Relaxed point defects in AlO2Zn2N (P63mc)

Each is one defect in a periodic cell, named by the atoms that it adds and removes. Nearby atoms may have rearranged, and its site needn't be the most stable one. Unless it was free, the lattice is the bulk crystal's, which may come from another functional.

O in place of one Al atom (Al17N18O37Zn36, charge +1), loosely relaxed in r2SCAN:
108
Lattice="9.4781 0 0 4.7391 8.2083 0 0 0 15.5815" pbc="T T T"
Al 4.738 4.57 0.034
Al 6.298 7.28 0.04
Al 9.479 7.286 0.031
Al 12.644 7.279 0.034
Al 3.197 1.836 0.051
Al 6.283 1.839 0.052
Al 7.766 4.597 0.073
Al 11.187 4.589 0.07
O 7.902 4.555 1.85
O 11.048 4.554 1.849
O 6.315 7.287 1.849
O 9.472 7.287 1.849
O 12.626 7.289 1.845
O 3.172 1.827 1.858
O 6.298 1.833 1.859
O 4.734 4.56 1.853
O 9.472 1.861 2.036
Zn 1.564 0.921 2.607
Zn 7.9 0.92 2.606
Zn 4.728 6.392 2.645
Zn 4.736 0.896 2.655
Zn 3.162 3.635 2.661
Zn 6.306 3.641 2.663
Zn 9.474 3.652 2.688
Zn 7.891 6.395 2.652
Zn 11.049 6.393 2.651
O 1.59 0.914 4.537
O 7.893 0.914 4.536
O 4.742 0.913 4.559
O 3.158 3.657 4.562
O 6.324 3.658 4.563
O 9.479 3.677 4.592
O 4.74 6.387 4.551
O 7.9 6.386 4.554
O 11.06 6.385 4.553
Zn 3.159 1.826 5.342
Zn 6.327 1.827 5.343
Zn 9.482 1.824 5.328
Zn 6.321 7.308 5.338
Zn 9.482 7.298 5.349
Zn 12.64 7.308 5.338
Zn 4.742 4.569 5.351
Zn 7.896 4.576 5.372
Zn 11.066 4.574 5.371
N 3.159 1.824 7.331
N 6.317 1.823 7.332
N 9.478 1.822 7.329
N 4.738 4.558 7.335
N 6.318 7.294 7.328
N 9.478 7.293 7.333
N 12.635 7.295 7.328
N 7.897 4.56 7.353
N 11.057 4.558 7.353
Al 1.582 0.911 7.807
Al 4.74 0.911 7.809
Al 7.899 0.912 7.807
Al 3.163 3.648 7.816
Al 6.318 3.647 7.816
Al 9.478 3.646 7.821
Al 4.739 6.385 7.809
Al 7.9 6.387 7.817
Al 11.059 6.386 7.817
O 1.589 0.909 9.639
O 4.743 0.907 9.638
O 7.898 0.91 9.64
O 3.165 3.647 9.649
O 6.318 3.649 9.648
O 4.742 6.383 9.638
O 7.904 6.385 9.649
O 11.059 6.385 9.649
O 9.481 3.645 9.666
Zn 3.171 1.82 10.393
Zn 6.317 1.822 10.393
Zn 9.484 1.803 10.372
Zn 4.742 4.566 10.401
Zn 7.889 4.567 10.389
Zn 11.074 4.566 10.389
Zn 6.319 7.294 10.393
Zn 9.482 7.302 10.404
Zn 12.645 7.295 10.393
O 3.16 1.815 12.315
O 6.314 1.819 12.314
O 9.479 1.778 12.32
O 7.889 4.549 12.346
O 11.063 4.547 12.345
O 4.736 4.556 12.33
O 6.312 7.278 12.316
O 9.475 7.281 12.333
O 12.637 7.279 12.315
Zn 9.476 3.611 12.888
Zn 1.581 0.892 13.103
Zn 4.738 0.904 13.11
Zn 7.891 0.897 13.101
Zn 3.177 3.618 13.106
Zn 6.294 3.621 13.108
Zn 4.732 6.381 13.112
Zn 7.885 6.396 13.109
Zn 11.062 6.395 13.11
N 1.775 0.825 15.017
N 7.7 0.827 15.012
N 4.742 0.89 15.104
N 9.499 3.546 15.141
N 3.184 3.638 15.107
N 6.299 3.642 15.108
N 11.045 6.35 15.108
N 4.735 6.379 15.111
N 7.908 6.359 15.109
O 9.484 2.32 15.503

O in place of one Al atom (Al17N18O37Zn36, charge -1), loosely relaxed in r2SCAN:
108
Lattice="9.4781 0 0 4.7391 8.2083 0 0 0 15.5815" pbc="T T T"
Al 3.18 1.827 0.047
Al 6.292 1.819 0.045
Al 7.868 4.54 0.046
Al 4.744 4.562 0.034
Al 6.31 7.283 0.03
Al 9.476 7.28 0.019
Al 12.63 7.285 0.03
Al 11.093 4.541 0.053
O 3.184 1.82 1.868
O 6.285 1.821 1.867
O 4.738 4.549 1.862
O 7.901 4.534 1.854
O 11.057 4.534 1.86
O 6.33 7.254 1.851
O 9.474 7.273 1.851
O 12.617 7.252 1.852
O 9.475 1.793 2.346
Zn 1.59 0.885 2.606
Zn 4.735 0.881 2.64
Zn 7.879 0.885 2.6
Zn 3.157 3.626 2.643
Zn 6.32 3.627 2.638
Zn 4.733 6.39 2.62
Zn 7.899 6.356 2.625
Zn 11.047 6.357 2.628
Zn 9.477 3.619 2.657
O 4.74 6.379 4.542
O 7.901 6.371 4.544
O 11.057 6.371 4.547
O 1.638 0.877 4.585
O 4.741 0.902 4.556
O 7.845 0.878 4.582
O 3.165 3.648 4.561
O 6.317 3.649 4.556
O 9.48 3.702 4.614
Zn 9.481 1.809 5.233
Zn 3.17 1.82 5.346
Zn 6.315 1.821 5.343
Zn 4.743 4.565 5.335
Zn 6.325 7.286 5.338
Zn 9.48 7.287 5.329
Zn 12.636 7.287 5.337
Zn 7.891 4.562 5.36
Zn 11.07 4.562 5.361
N 3.162 1.827 7.339
N 6.313 1.828 7.337
N 9.476 1.825 7.294
N 4.738 4.562 7.326
N 6.317 7.291 7.333
N 9.476 7.295 7.324
N 12.635 7.291 7.332
N 7.891 4.563 7.351
N 11.062 4.563 7.352
Al 1.574 0.917 7.792
Al 4.74 0.912 7.815
Al 7.905 0.917 7.791
Al 9.478 3.642 7.802
Al 3.165 3.65 7.82
Al 6.313 3.65 7.82
Al 4.739 6.385 7.814
Al 7.899 6.39 7.819
Al 11.057 6.39 7.819
O 1.58 0.922 9.623
O 4.742 0.908 9.639
O 7.904 0.922 9.622
O 3.174 3.658 9.644
O 6.309 3.658 9.644
O 9.48 3.655 9.636
O 4.74 6.383 9.639
O 7.907 6.402 9.644
O 11.052 6.402 9.643
Zn 3.162 1.828 10.4
Zn 6.325 1.827 10.4
Zn 9.481 1.826 10.395
Zn 4.742 4.571 10.443
Zn 7.895 4.573 10.391
Zn 11.067 4.572 10.391
Zn 6.318 7.311 10.401
Zn 9.481 7.307 10.439
Zn 12.642 7.311 10.401
O 3.16 1.835 12.309
O 6.315 1.834 12.308
O 9.475 1.85 12.304
O 7.867 4.586 12.305
O 11.086 4.587 12.304
O 6.303 7.314 12.311
O 12.644 7.314 12.31
O 4.738 4.57 12.354
O 9.476 7.3 12.35
Zn 9.476 3.695 13.024
Zn 1.546 0.946 13.147
Zn 4.736 0.928 13.133
Zn 3.154 3.64 13.127
Zn 6.318 3.637 13.126
Zn 4.731 6.407 13.127
Zn 7.87 6.407 13.124
Zn 11.079 6.407 13.129
Zn 7.927 0.947 13.156
N 1.786 0.819 15.043
N 7.683 0.812 15.046
N 9.497 3.664 15.009
N 4.732 0.892 15.117
N 3.174 3.645 15.122
N 6.313 3.638 15.12
N 7.908 6.343 15.112
N 11.041 6.336 15.116
N 4.733 6.375 15.117
O 9.489 2.253 15.215

O in place of one Al atom (Al17N18O37Zn36, charge -3), loosely relaxed in r2SCAN:
108
Lattice="9.4781 0 0 4.7391 8.2083 0 0 0 15.5815" pbc="T T T"
Al 6.253 1.884 0.017
Al 4.73 4.584 0.022
Al 7.916 4.571 0.013
Al 11.028 4.557 0.016
Al 9.474 7.302 0.007
Al 6.297 7.355 0.005
Al 12.668 7.312 0.095
O 8.691 0.826 0.422
O 3.219 1.839 1.847
O 6.315 1.842 1.832
O 4.748 4.557 1.862
O 7.862 4.583 1.863
O 11.066 4.554 1.862
O 12.572 7.142 1.933
O 6.287 7.285 1.858
O 9.459 7.305 1.858
Zn 7.992 0.89 2.394
Zn 1.66 0.9 2.573
Zn 4.777 0.914 2.609
Zn 3.149 3.648 2.598
Zn 6.325 3.636 2.615
Zn 9.456 3.686 2.555
Zn 4.73 6.383 2.641
Zn 7.87 6.4 2.595
Zn 10.988 6.344 2.659
O 9.562 1.854 2.783
O 7.809 0.847 4.515
O 4.76 0.911 4.538
O 6.316 3.648 4.546
O 3.177 3.655 4.536
O 7.902 6.39 4.528
O 1.727 0.841 4.604
O 9.477 3.792 4.596
O 4.75 6.371 4.572
O 11.047 6.381 4.583
Zn 9.491 1.823 4.991
Zn 3.207 1.838 5.331
Zn 6.348 1.811 5.313
Zn 4.747 4.553 5.328
Zn 7.888 4.583 5.328
Zn 11.08 4.56 5.335
Zn 6.335 7.278 5.338
Zn 9.469 7.302 5.319
Zn 12.637 7.307 5.314
N 9.485 1.826 7.212
N 3.18 1.834 7.33
N 6.32 1.83 7.319
N 4.746 4.56 7.324
N 7.892 4.568 7.326
N 11.075 4.565 7.33
N 6.324 7.286 7.334
N 9.48 7.298 7.321
N 12.643 7.29 7.323
Al 1.575 0.926 7.74
Al 7.925 0.925 7.745
Al 9.486 3.635 7.741
Al 4.751 0.913 7.81
Al 3.17 3.655 7.815
Al 6.325 3.651 7.809
Al 4.744 6.385 7.809
Al 7.906 6.387 7.818
Al 11.064 6.388 7.806
O 1.589 0.923 9.576
O 4.753 0.904 9.632
O 7.915 0.923 9.583
O 3.174 3.664 9.633
O 6.32 3.654 9.631
O 9.488 3.656 9.577
O 4.742 6.381 9.629
O 7.915 6.393 9.636
O 11.056 6.397 9.628
Zn 3.161 1.827 10.394
Zn 6.341 1.821 10.401
Zn 9.496 1.84 10.358
Zn 4.75 4.568 10.444
Zn 7.922 4.556 10.407
Zn 11.054 4.565 10.409
Zn 6.324 7.319 10.396
Zn 12.643 7.317 10.397
Zn 9.488 7.298 10.452
O 6.324 1.832 12.303
O 3.173 1.853 12.284
O 9.51 1.855 12.252
O 4.74 4.568 12.342
O 7.9 4.57 12.303
O 11.064 4.582 12.305
O 6.312 7.295 12.289
O 9.479 7.298 12.35
O 12.638 7.313 12.294
Zn 4.718 0.929 13.139
Zn 7.979 0.967 13.108
Zn 3.136 3.652 13.145
Zn 6.341 3.653 13.134
Zn 4.733 6.415 13.138
Zn 1.556 0.941 13.184
Zn 9.484 3.613 13.229
Zn 7.876 6.39 13.172
Zn 11.078 6.392 13.181
N 1.803 0.821 15.029
N 7.591 0.803 14.978
N 4.75 0.932 15.107
N 3.171 3.669 15.123
N 6.301 3.688 15.116
N 9.467 3.836 15.095
N 4.738 6.379 15.108
N 7.879 6.393 15.143
N 11.079 6.395 15.151
Al 3.15 1.825 15.579

O in place of one Al atom (Al17N18O37Zn36, charge -2, atomic moments summing to 0.8 μB), loosely relaxed in r2SCAN:
108
Lattice="9.4781 0 0 4.7391 8.2083 0 0 0 15.5815" pbc="T T T"
Al 3.162 1.856 0.027
Al 6.273 1.874 0.008
Al 4.731 4.563 0.021
Al 7.913 4.575 0.007
Al 11.023 4.564 0.016
Al 6.267 7.295 0.037
Al 9.479 7.298 0.01
Al 12.669 7.287 0.071
O 8.834 0.836 0.308
O 6.352 1.823 1.818
O 3.212 1.831 1.853
O 4.746 4.551 1.856
O 7.865 4.589 1.85
O 11.081 4.585 1.855
O 12.594 7.208 1.899
O 6.283 7.292 1.866
O 9.46 7.307 1.85
Zn 8.019 0.906 2.448
Zn 1.675 0.887 2.649
Zn 4.793 0.916 2.609
Zn 3.143 3.65 2.608
Zn 6.332 3.631 2.611
Zn 9.473 3.725 2.582
Zn 4.723 6.374 2.645
Zn 7.874 6.398 2.603
O 9.587 1.88 2.716
Zn 11.012 6.379 2.653
O 4.757 0.918 4.53
O 7.827 0.862 4.513
O 6.317 3.649 4.537
O 3.171 3.656 4.537
O 7.898 6.397 4.529
O 1.71 0.852 4.635
O 9.477 3.793 4.595
O 4.747 6.374 4.567
O 11.052 6.394 4.571
Zn 9.488 1.841 5.039
Zn 3.211 1.844 5.349
Zn 6.347 1.813 5.314
Zn 4.747 4.553 5.329
Zn 7.883 4.587 5.335
Zn 11.079 4.576 5.342
Zn 9.471 7.309 5.321
Zn 12.64 7.316 5.322
Zn 6.33 7.274 5.358
N 9.483 1.826 7.223
N 3.175 1.834 7.341
N 6.316 1.827 7.318
N 4.743 4.56 7.324
N 7.891 4.57 7.33
N 11.07 4.566 7.335
N 6.319 7.287 7.346
N 9.478 7.298 7.321
N 12.641 7.293 7.326
Al 1.571 0.925 7.757
Al 4.747 0.913 7.815
Al 7.921 0.926 7.757
Al 6.323 3.649 7.806
Al 9.482 3.635 7.75
Al 3.167 3.656 7.818
Al 4.74 6.383 7.814
Al 7.904 6.389 7.822
Al 11.062 6.39 7.81
O 1.579 0.923 9.597
O 4.746 0.905 9.641
O 7.914 0.922 9.597
O 9.483 3.649 9.589
O 3.171 3.658 9.639
O 6.318 3.651 9.63
O 4.741 6.381 9.638
O 7.911 6.396 9.644
O 11.053 6.398 9.634
Zn 3.156 1.826 10.397
Zn 6.335 1.823 10.392
Zn 9.49 1.84 10.375
Zn 4.748 4.564 10.429
Zn 7.915 4.558 10.395
Zn 11.052 4.564 10.397
Zn 6.322 7.317 10.399
Zn 9.486 7.298 10.449
Zn 12.64 7.311 10.394
O 3.152 1.835 12.304
O 6.314 1.828 12.303
O 9.485 1.841 12.281
O 4.734 4.554 12.333
O 7.89 4.568 12.296
O 11.056 4.567 12.298
O 6.306 7.3 12.306
O 12.626 7.289 12.3
O 9.474 7.294 12.354
Zn 1.538 0.939 13.14
Zn 4.72 0.924 13.122
Zn 7.933 0.93 13.068
Zn 3.131 3.653 13.131
Zn 6.335 3.654 13.122
Zn 4.727 6.39 13.121
Zn 9.471 3.629 13.2
Zn 7.877 6.378 13.158
Zn 11.059 6.366 13.172
N 1.789 0.794 15.023
N 7.677 0.808 14.99
N 4.734 0.933 15.101
N 3.159 3.667 15.116
N 6.306 3.675 15.108
N 9.467 3.846 15.074
N 4.726 6.355 15.096
N 7.87 6.419 15.135
N 11.08 6.403 15.142

N in place of one O atom (Al18N19O35Zn36, charge -1), relaxed in r2SCAN:
108
Lattice="9.4781 0 0 4.7391 8.2083 0 0 0 15.5815" pbc="T T T"
Al 3.153 1.813 0.035
Al 6.326 1.814 0.034
Al 4.739 4.563 0.038
Al 7.904 4.557 0.035
Al 11.051 4.558 0.034
Al 6.327 7.302 0.034
Al 9.477 7.299 0.023
Al 12.629 7.3 0.033
Al 9.478 1.827 0.062
O 9.476 7.292 1.849
O 3.182 1.809 1.855
O 6.292 1.808 1.854
N 9.474 1.819 1.888
O 4.737 4.557 1.862
O 7.894 4.582 1.856
O 11.057 4.582 1.855
O 6.338 7.279 1.855
O 12.612 7.276 1.854
Zn 1.512 0.945 2.627
Zn 4.736 0.9 2.632
Zn 7.958 0.94 2.624
Zn 3.138 3.633 2.605
Zn 6.334 3.632 2.604
Zn 9.473 3.568 2.631
Zn 4.736 6.402 2.604
Zn 7.899 6.382 2.631
Zn 11.048 6.381 2.631
O 3.165 3.651 4.537
O 6.319 3.651 4.537
O 4.742 6.382 4.536
O 1.605 0.901 4.581
O 4.742 0.911 4.556
O 7.88 0.9 4.581
O 9.481 3.675 4.583
O 7.904 6.387 4.555
O 11.06 6.386 4.555
Zn 3.166 1.831 5.329
Zn 6.321 1.831 5.329
Zn 9.482 1.826 5.309
Zn 4.744 4.562 5.32
Zn 7.896 4.563 5.33
Zn 11.068 4.562 5.329
Zn 6.32 7.294 5.329
Zn 9.483 7.298 5.331
Zn 12.645 7.294 5.329
N 3.162 1.825 7.33
N 6.317 1.825 7.33
N 9.479 1.822 7.327
N 4.74 4.559 7.321
N 7.896 4.559 7.33
N 11.061 4.559 7.33
N 6.319 7.293 7.33
N 9.479 7.295 7.328
N 12.639 7.293 7.33
Al 1.582 0.913 7.805
Al 4.742 0.913 7.81
Al 7.901 0.913 7.806
Al 3.164 3.65 7.811
Al 6.319 3.65 7.811
Al 9.481 3.648 7.804
Al 4.742 6.383 7.811
Al 7.901 6.385 7.809
Al 11.061 6.385 7.81
O 1.585 0.914 9.635
O 4.744 0.913 9.637
O 7.902 0.914 9.636
O 3.171 3.654 9.639
O 6.317 3.654 9.639
O 9.483 3.65 9.634
O 4.744 6.378 9.639
O 7.905 6.387 9.637
O 11.061 6.387 9.637
Zn 3.165 1.828 10.403
Zn 6.324 1.828 10.403
Zn 9.484 1.827 10.402
Zn 4.746 4.563 10.431
Zn 7.903 4.562 10.402
Zn 11.065 4.562 10.402
Zn 6.323 7.298 10.402
Zn 9.484 7.299 10.408
Zn 12.645 7.298 10.403
O 3.16 1.826 12.317
O 6.315 1.826 12.317
O 9.476 1.821 12.313
O 4.738 4.558 12.344
O 7.892 4.558 12.316
O 11.062 4.557 12.316
O 6.316 7.29 12.316
O 9.477 7.294 12.322
O 12.638 7.29 12.316
Zn 1.576 0.908 13.123
Zn 4.736 0.911 13.126
Zn 7.896 0.908 13.123
Zn 3.152 3.642 13.139
Zn 6.322 3.641 13.139
Zn 9.475 3.644 13.122
Zn 4.736 6.388 13.139
Zn 7.894 6.379 13.126
Zn 11.057 6.378 13.126
N 1.588 0.907 15.09
N 4.741 0.915 15.108
N 7.894 0.905 15.09
N 3.163 3.646 15.126
N 6.318 3.647 15.125
N 9.48 3.663 15.089
N 4.741 6.391 15.125
N 7.904 6.383 15.109
N 11.055 6.384 15.108

N in place of one Zn atom (Al18N19O36Zn35, charge +1), loosely relaxed in r2SCAN:
108
Lattice="9.4781 0 0 4.7391 8.2083 0 0 0 15.5815" pbc="T T T"
Al 3.153 1.816 0.036
Al 6.316 1.818 0.032
Al 9.473 1.819 0.038
Al 4.736 4.557 0.022
Al 7.898 4.552 0.04
Al 11.052 4.553 0.038
Al 6.317 7.295 0.038
Al 9.474 7.291 0.029
Al 12.633 7.291 0.033
O 4.737 4.555 1.848
O 3.145 1.813 1.86
O 6.317 1.814 1.854
O 9.469 1.815 1.861
O 7.908 4.545 1.866
O 11.042 4.544 1.864
O 6.315 7.304 1.863
O 9.474 7.289 1.854
O 12.631 7.293 1.855
Zn 4.733 0.905 2.617
Zn 3.156 3.641 2.604
Zn 6.316 3.637 2.604
Zn 4.734 6.381 2.604
Zn 7.893 6.377 2.616
Zn 11.053 6.376 2.617
Zn 1.551 0.923 2.669
Zn 7.906 0.912 2.661
Zn 9.475 3.61 2.677
O 7.764 0.835 4.542
O 4.726 0.912 4.545
O 3.179 3.658 4.534
O 6.31 3.655 4.535
O 4.742 6.372 4.534
O 7.897 6.374 4.547
O 11.052 6.364 4.546
O 1.667 0.873 4.567
O 9.488 3.714 4.583
Zn 3.159 1.845 5.294
Zn 6.314 1.835 5.285
Zn 7.894 4.546 5.289
Zn 11.077 4.544 5.297
Zn 4.747 4.564 5.315
Zn 6.31 7.297 5.283
Zn 9.481 7.296 5.294
Zn 12.645 7.286 5.283
N 9.473 1.819 5.731
N 9.504 1.852 6.936
N 3.182 1.842 7.313
N 6.305 1.845 7.308
N 4.743 4.56 7.321
N 7.885 4.569 7.309
N 11.084 4.57 7.314
N 6.318 7.28 7.305
N 9.481 7.296 7.317
N 12.651 7.275 7.306
Al 1.786 0.8 7.828
Al 7.698 0.796 7.828
Al 4.747 0.911 7.802
Al 3.18 3.661 7.817
Al 6.312 3.664 7.813
Al 9.485 3.879 7.828
Al 4.749 6.369 7.812
Al 7.903 6.388 7.798
Al 11.064 6.391 7.801
O 1.552 0.936 9.579
O 4.748 0.919 9.625
O 7.94 0.936 9.577
O 9.485 3.612 9.58
O 3.166 3.652 9.634
O 6.33 3.654 9.631
O 4.75 6.392 9.63
O 7.907 6.39 9.621
O 11.068 6.389 9.624
Zn 3.174 1.839 10.424
Zn 6.322 1.842 10.423
Zn 4.75 4.567 10.429
Zn 7.898 4.57 10.423
Zn 11.078 4.567 10.424
Zn 6.327 7.291 10.423
Zn 9.488 7.302 10.422
Zn 12.655 7.29 10.423
Zn 9.487 1.83 10.458
O 3.149 1.814 12.322
O 6.321 1.814 12.321
O 9.475 1.819 12.341
O 4.736 4.555 12.333
O 7.901 4.553 12.321
O 11.048 4.55 12.322
O 6.318 7.296 12.321
O 9.474 7.289 12.325
O 12.633 7.297 12.321
Zn 4.733 0.904 13.136
Zn 3.151 3.639 13.14
Zn 6.318 3.64 13.139
Zn 4.735 6.381 13.138
Zn 7.894 6.376 13.142
Zn 11.052 6.376 13.138
Zn 1.578 0.901 13.152
Zn 7.89 0.902 13.151
Zn 9.472 3.647 13.153
N 1.576 0.91 15.125
N 4.737 0.91 15.117
N 7.897 0.908 15.124
N 3.157 3.643 15.121
N 6.319 3.644 15.119
N 9.477 3.643 15.125
N 4.739 6.385 15.118
N 7.896 6.378 15.123
N 11.056 6.378 15.119

N in place of one Zn atom (Al18N19O36Zn35, charge +3), loosely relaxed in r2SCAN:
108
Lattice="9.4781 0 0 4.7391 8.2083 0 0 0 15.5815" pbc="T T T"
Al 6.312 1.82 0.002
Al 12.63 7.292 0.001
O 6.309 1.815 1.833
O 9.407 1.788 1.848
O 4.737 4.56 1.836
O 9.462 7.286 1.835
O 12.626 7.292 1.832
O 3.185 1.845 1.853
O 7.854 4.571 1.858
O 11.081 4.567 1.855
O 6.308 7.244 1.856
Zn 1.573 0.904 2.159
Zn 9.467 3.645 2.205
Zn 4.757 0.892 2.588
Zn 6.286 3.619 2.586
Zn 3.182 3.663 2.592
Zn 4.699 6.371 2.588
Zn 7.908 6.389 2.603
Zn 11.051 6.409 2.586
Zn 7.843 0.879 2.665
O 7.788 0.84 4.537
O 4.648 0.877 4.515
O 3.126 3.628 4.523
O 6.299 3.629 4.52
O 10.981 6.319 4.514
O 4.718 6.37 4.52
O 7.863 6.361 4.54
O 1.13 1.215 5.103
O 9.522 3.098 5.094
Zn 6.321 1.783 5.292
Zn 4.724 4.548 5.323
Zn 9.46 7.285 5.337
Zn 12.608 7.306 5.293
Zn 3.325 1.917 5.396
Zn 7.707 4.598 5.392
Zn 11.22 4.655 5.396
Zn 6.258 7.109 5.392
N 9.845 2.031 5.723
N 9.601 1.896 7.036
N 3.187 1.835 7.329
N 6.321 1.841 7.289
N 4.743 4.558 7.309
N 7.888 4.578 7.324
N 11.089 4.571 7.329
N 6.332 7.271 7.324
N 9.488 7.297 7.321
N 12.658 7.281 7.29
Al 1.707 0.837 7.82
Al 4.767 0.906 7.829
Al 7.808 0.854 7.754
Al 6.313 3.651 7.835
Al 9.483 3.79 7.819
Al 4.744 6.371 7.837
Al 11.071 6.404 7.828
Al 3.187 3.657 7.867
Al 7.922 6.394 7.855
O 7.986 0.957 9.528
O 1.571 0.93 9.591
O 4.763 0.914 9.634
O 9.497 3.621 9.589
O 6.337 3.654 9.636
O 4.758 6.385 9.639
O 11.08 6.393 9.633
O 3.169 3.645 9.664
O 7.914 6.386 9.657
Zn 3.185 1.817 10.445
Zn 6.363 1.823 10.391
Zn 4.76 4.562 10.443
Zn 7.917 4.554 10.44
Zn 11.072 4.574 10.442
Zn 6.329 7.301 10.443
Zn 9.503 7.301 10.439
Zn 12.665 7.327 10.392
Zn 9.511 1.836 10.466
O 3.15 1.814 12.348
O 6.328 1.82 12.293
O 4.741 4.561 12.342
O 7.908 4.55 12.342
O 11.044 4.558 12.344
O 6.315 7.311 12.346
O 9.48 7.297 12.338
O 12.637 7.308 12.294
O 9.492 1.831 12.362
Zn 4.755 0.914 13.11
Zn 7.884 0.905 13.106
Zn 3.159 3.65 13.111
Zn 6.315 3.632 13.111
Zn 4.722 6.39 13.11
Zn 7.9 6.383 13.109
Zn 11.067 6.395 13.111
Zn 1.586 0.906 13.159
Zn 9.476 3.658 13.153
N 4.741 0.909 15.101
N 7.879 0.901 15.088
N 3.159 3.649 15.104
N 6.311 3.644 15.103
N 4.731 6.382 15.101
N 7.894 6.382 15.101
N 11.054 6.389 15.102
N 1.577 0.91 15.191
N 9.475 3.651 15.179
Al 9.429 1.803 15.546
Al 3.19 1.838 15.568
Al 4.735 4.559 15.579
Al 7.862 4.572 15.569
Al 11.081 4.579 15.569
Al 6.311 7.254 15.568
Al 9.471 7.293 15.576

N in place of one Zn atom (Al18N19O36Zn35, charge -1), loosely relaxed in r2SCAN:
108
Lattice="9.4781 0 0 4.7391 8.2083 0 0 0 15.5815" pbc="T T T"
Al 3.157 1.817 0.013
Al 6.318 1.816 0.014
Al 9.478 1.818 0.006
Al 4.739 4.557 0.014
Al 7.898 4.554 0.014
Al 11.055 4.553 0.011
Al 6.319 7.294 0.013
Al 9.476 7.292 0.018
Al 12.635 7.294 0.012
O 3.158 1.817 1.823
O 6.312 1.816 1.824
O 9.473 1.819 1.809
O 4.738 4.556 1.83
O 7.894 4.555 1.824
O 11.057 4.551 1.821
O 6.318 7.295 1.824
O 9.47 7.294 1.835
O 12.632 7.293 1.822
Zn 4.73 0.911 2.645
Zn 3.151 3.633 2.612
Zn 6.322 3.634 2.614
Zn 4.737 6.392 2.608
Zn 7.887 6.376 2.639
Zn 11.053 6.375 2.618
Zn 1.548 0.925 2.666
Zn 7.916 0.923 2.662
Zn 9.473 3.611 2.658
O 1.671 0.869 4.517
O 7.806 0.868 4.513
O 3.183 3.652 4.527
O 6.301 3.66 4.527
O 9.471 3.769 4.507
O 4.747 6.377 4.523
O 7.887 6.388 4.546
O 11.058 6.382 4.527
O 4.739 0.928 4.554
Zn 3.111 1.819 5.311
Zn 6.367 1.827 5.31
Zn 7.915 4.532 5.293
Zn 11.04 4.524 5.265
Zn 4.741 4.573 5.317
Zn 9.477 7.302 5.293
Zn 12.649 7.335 5.271
Zn 6.303 7.353 5.308
N 9.007 2.235 7.023
N 3.204 1.842 7.331
N 6.252 1.836 7.32
N 4.734 4.583 7.319
N 7.839 4.625 7.311
N 11.096 4.587 7.287
N 6.36 7.246 7.32
N 9.477 7.296 7.322
N 12.605 7.266 7.278
N 9.642 1.258 7.517
Al 7.798 0.867 7.723
Al 9.469 3.896 7.713
Al 4.752 0.913 7.798
Al 3.176 3.664 7.793
Al 6.303 3.657 7.787
Al 4.734 6.415 7.78
Al 7.909 6.385 7.798
Al 11.066 6.392 7.772
Al 1.858 0.763 7.911
O 9.497 3.628 9.529
O 4.749 0.903 9.637
O 7.886 0.937 9.58
O 3.165 3.655 9.629
O 6.318 3.664 9.627
O 4.738 6.417 9.621
O 7.92 6.372 9.637
O 11.066 6.379 9.614
O 1.674 0.871 9.703
Zn 9.505 1.802 10.333
Zn 6.328 1.842 10.387
Zn 3.224 1.861 10.446
Zn 7.925 4.534 10.376
Zn 4.742 4.592 10.383
Zn 11.055 4.555 10.38
Zn 6.334 7.239 10.44
Zn 9.497 7.291 10.395
Zn 12.634 7.329 10.377
O 3.167 1.824 12.347
O 6.318 1.818 12.306
O 9.481 1.81 12.258
O 7.905 4.539 12.293
O 11.048 4.546 12.296
O 4.738 4.558 12.303
O 6.32 7.277 12.344
O 9.477 7.283 12.311
O 12.631 7.291 12.297
Zn 1.571 0.905 13.107
Zn 4.746 0.894 13.117
Zn 7.902 0.906 13.101
Zn 6.315 3.641 13.109
Zn 9.476 3.618 13.105
Zn 3.156 3.656 13.116
Zn 4.724 6.376 13.116
Zn 7.905 6.356 13.115
Zn 11.056 6.368 13.109
N 1.58 0.909 15.086
N 4.74 0.907 15.095
N 7.899 0.91 15.081
N 3.162 3.647 15.094
N 6.319 3.644 15.091
N 9.478 3.643 15.083
N 4.739 6.383 15.094
N 7.901 6.379 15.094
N 11.057 6.38 15.092
